Relaxed surfaces of Ba3Ti2ZrFe2Ge2N6 (P4/nmm)

Miller indices refer to the conventional cell with roughly a = 4.0 Å, c = 31.0 Å. A slab's termination, or an adsorbate's site, needn't be the most stable one. Unless it was free, the lattice is the bulk crystal's, which may come from another functional.

A (001) slab (6 Ba, 4 Fe, 4 Ge, 12 N, 4 Ti and 2 Zr atoms, net moment 5.2 μB), relaxed in PBEsol:
32
Lattice="3.9823 0 0 0 3.9823 0 0 0 44.4071" pbc="T T F"
Ba 0.996 0.996 7.878
N 2.987 2.987 8.075
Ti 2.987 2.987 9.872
N 2.987 0.996 10.454
N 0.996 2.987 10.454
Zr 0.996 0.996 11.277
N 0.996 0.996 13.29
Ba 2.987 2.987 13.627
Ge 0.996 0.996 15.251
Fe 2.987 0.996 16.537
Fe 0.996 2.987 16.537
Ge 2.987 2.987 17.81
Ba 0.996 0.996 19.515
N 2.987 2.987 19.774
Ti 2.987 2.987 21.604
N 2.987 0.996 22.204
N 0.996 2.987 22.204
Ti 0.996 0.996 22.803
N 0.996 0.996 24.633
Ba 2.987 2.987 24.892
Ge 0.996 0.996 26.597
Fe 2.987 0.996 27.87
Fe 0.996 2.987 27.87
Ge 2.987 2.987 29.156
Ba 0.996 0.996 30.78
N 2.987 2.987 31.117
Zr 2.987 2.987 33.13
N 2.987 0.996 33.953
N 0.996 2.987 33.953
Ti 0.996 0.996 34.535
N 0.996 0.996 36.332
Ba 2.987 2.987 36.529
